Relaxed surfaces of HfTi2Ge (Cmcm)

Miller indices refer to the conventional cell with roughly a = 3.8 Å, b = 19.2 Å, c = 3.8 Å. A slab's termination, or an adsorbate's site, needn't be the most stable one. Unless it was free, the lattice is the bulk crystal's, which may come from another functional.

A (131) slab (12 Ge, 12 Hf and 24 Ti atoms), relaxed in r2SCAN:
48
Lattice="5.409 0 0 -2.6792 20.9789 0 0 0 21.3309" pbc="T T F"
Ge 3.386 4.736 7.418
Ge 2.047 15.225 7.418
Ti 2.045 2.449 7.996
Ti 4.718 2.464 8.01
Hf 0.681 5.293 7.984
Ti 0.705 12.938 7.996
Ti 3.379 12.953 8.01
Hf -0.659 15.782 7.984
Ti -0.719 10.259 8.389
Ti 2.093 10.257 8.4
Ti -2.058 20.748 8.389
Ti 0.753 20.746 8.4
Hf 3.39 7.174 8.668
Ge 0.69 7.924 8.675
Hf 2.051 17.664 8.668
Ge -0.65 18.413 8.675
Ge 0.681 3.613 10.017
Ge -0.659 14.102 10.017
Hf 3.389 4.285 10.273
Hf 2.049 14.774 10.273
Ti 2.038 1.298 10.489
Ti 4.728 1.297 10.506
Ti 0.698 11.788 10.489
Ti 3.388 11.787 10.506
Ti -0.659 9.192 10.825
Ti 2.031 9.191 10.842
Ti -1.998 19.682 10.825
Ti 0.692 19.681 10.842
Hf 0.681 6.205 11.057
Hf -0.659 16.694 11.057
Ge 3.389 6.877 11.314
Ge 2.049 17.366 11.314
Ge 3.379 2.566 12.656
Hf 0.679 3.315 12.663
Ge 2.04 13.055 12.656
Hf -0.66 13.805 12.663
Ti 1.977 0.233 12.93
Ti 4.788 0.231 12.942
Ti 0.637 10.722 12.93
Ti 3.448 10.72 12.942
Hf 3.389 5.197 13.347
Ti -0.649 8.025 13.321
Ti 2.025 8.04 13.335
Hf 2.049 15.686 13.347
Ti -1.989 18.515 13.321
Ti 0.685 18.53 13.335
Ge 0.683 5.754 13.913
Ge -0.656 16.243 13.913

A (131) slab with H added as an adsorbate (12 Ge, 1 H, 12 Hf and 24 Ti atoms, net moment 0.6 μB), relaxed in r2SCAN with the first 24 atoms held:
49
Lattice="5.409 0 0 -2.6792 20.9789 0 0 0 21.3309" pbc="T T F"
Ge 3.386 4.736 6.168
Ge 2.047 15.225 6.168
Ti 2.045 2.449 6.746
Hf 0.681 5.293 6.734
Ti 0.705 12.938 6.746
Hf -0.659 15.782 6.734
Ti 4.718 2.464 6.76
Ti 3.379 12.953 6.76
Ti -0.719 10.259 7.139
Ti -2.058 20.748 7.139
Ti 2.093 10.257 7.15
Ti 0.753 20.746 7.15
Hf 3.39 7.174 7.418
Ge 0.69 7.924 7.425
Hf 2.051 17.664 7.418
Ge -0.65 18.413 7.425
Ge 0.681 3.613 8.767
Ge -0.659 14.102 8.767
Hf 3.389 4.285 9.023
Hf 2.049 14.774 9.023
Ti 2.038 1.298 9.239
Ti 0.698 11.788 9.239
Ti 4.728 1.297 9.256
Ti 3.388 11.787 9.256
Ti -0.676 9.188 9.572
Ti 2.02 9.195 9.597
Ti -2.001 19.684 9.575
Ti 0.69 19.681 9.596
Hf 0.668 6.205 9.797
Hf -0.657 16.692 9.808
Ge 3.372 6.875 10.059
Ge 2.051 17.365 10.063
Ge 3.373 2.57 11.41
Hf 0.67 3.321 11.413
Ge 2.06 13.044 11.42
Hf -0.647 13.798 11.415
Ti 0.621 10.74 11.638
Ti 1.974 0.235 11.686
Ti 4.786 0.23 11.69
Ti 3.391 10.653 11.758
Hf 3.37 5.205 12.099
Ti -0.694 8.053 12.083
Ti 1.992 8.051 12.076
Hf 2.054 15.686 12.096
Ti -1.983 18.515 12.07
Ti 0.69 18.527 12.085
Ge 0.664 5.776 12.649
Ge -0.653 16.238 12.661
H 3.352 9.136 12.995

A (131) slab with H added as an adsorbate (12 Ge, 1 H, 12 Hf and 24 Ti atoms, net moment 0.6 μB), relaxed in r2SCAN with the first 24 atoms held:
49
Lattice="5.409 0 0 -2.6792 20.9789 0 0 0 21.3309" pbc="T T F"
Ge 3.386 4.736 6.168
Ge 2.047 15.225 6.168
Ti 2.045 2.449 6.746
Hf 0.681 5.293 6.734
Ti 0.705 12.938 6.746
Hf -0.659 15.782 6.734
Ti 4.718 2.464 6.76
Ti 3.379 12.953 6.76
Ti -0.719 10.259 7.139
Ti -2.058 20.748 7.139
Ti 2.093 10.257 7.15
Ti 0.753 20.746 7.15
Hf 3.39 7.174 7.418
Ge 0.69 7.924 7.425
Hf 2.051 17.664 7.418
Ge -0.65 18.413 7.425
Ge 0.681 3.613 8.767
Ge -0.659 14.102 8.767
Hf 3.389 4.285 9.023
Hf 2.049 14.774 9.023
Ti 2.038 1.298 9.239
Ti 0.698 11.788 9.239
Ti 4.728 1.297 9.256
Ti 3.388 11.787 9.256
Ti -0.659 9.191 9.578
Ti 2.032 9.19 9.597
Ti -1.999 19.682 9.576
Ti 0.692 19.682 9.6
Hf 0.68 6.212 9.803
Hf -0.659 16.696 9.808
Ge 3.387 6.871 10.063
Ge 2.048 17.368 10.064
Ge 3.38 2.579 11.358
Hf 0.678 3.244 11.447
Ge 2.04 13.055 11.409
Hf -0.661 13.806 11.415
Ti 1.982 0.269 11.691
Ti 4.786 0.263 11.688
Ti 0.638 10.721 11.687
Ti 3.448 10.715 11.688
Hf 3.387 5.194 12.095
Ti -0.65 8.013 12.07
Ti 2.022 8.026 12.086
Hf 2.052 15.69 12.097
Ti -1.983 18.526 12.064
Ti 0.694 18.535 12.093
H 0.679 1.472 12.559
Ge 0.68 5.723 12.648
Ge -0.654 16.246 12.661

A (131) slab with H added as an adsorbate (12 Ge, 1 H, 12 Hf and 24 Ti atoms, net moment 0.4 μB), relaxed in r2SCAN with the first 24 atoms held:
49
Lattice="5.409 0 0 -2.6792 20.9789 0 0 0 21.3309" pbc="T T F"
Ge 3.386 4.736 6.168
Ge 2.047 15.225 6.168
Ti 2.045 2.449 6.746
Hf 0.681 5.293 6.734
Ti 0.705 12.938 6.746
Hf -0.659 15.782 6.734
Ti 4.718 2.464 6.76
Ti 3.379 12.953 6.76
Ti -0.719 10.259 7.139
Ti -2.058 20.748 7.139
Ti 2.093 10.257 7.15
Ti 0.753 20.746 7.15
Hf 3.39 7.174 7.418
Ge 0.69 7.924 7.425
Hf 2.051 17.664 7.418
Ge -0.65 18.413 7.425
Ge 0.681 3.613 8.767
Ge -0.659 14.102 8.767
Hf 3.389 4.285 9.023
Hf 2.049 14.774 9.023
Ti 2.038 1.298 9.239
Ti 0.698 11.788 9.239
Ti 4.728 1.297 9.256
Ti 3.388 11.787 9.256
Ti -0.65 9.191 9.591
Ti 2.036 9.198 9.602
Ti -2.003 19.682 9.575
Ti 0.688 19.679 9.595
Hf 0.673 6.203 9.809
Hf -0.66 16.694 9.808
Ge 3.378 6.874 10.043
Ge 2.047 17.364 10.063
Ge 3.372 2.571 11.411
Hf 0.668 3.3 11.419
Ge 2.044 13.057 11.406
Hf -0.659 13.803 11.413
Ti 1.974 0.232 11.684
Ti 4.781 0.229 11.688
Ti 0.639 10.736 11.685
Ti 3.452 10.715 11.69
Hf 3.37 5.238 12.101
Ti -0.695 8.008 12.083
Ti 1.993 8.017 12.082
Hf 2.05 15.688 12.1
Ti -1.989 18.511 12.069
Ti 0.685 18.528 12.086
Ge 0.662 5.719 12.628
Ge -0.655 16.241 12.664
H 3.356 7.059 13.071
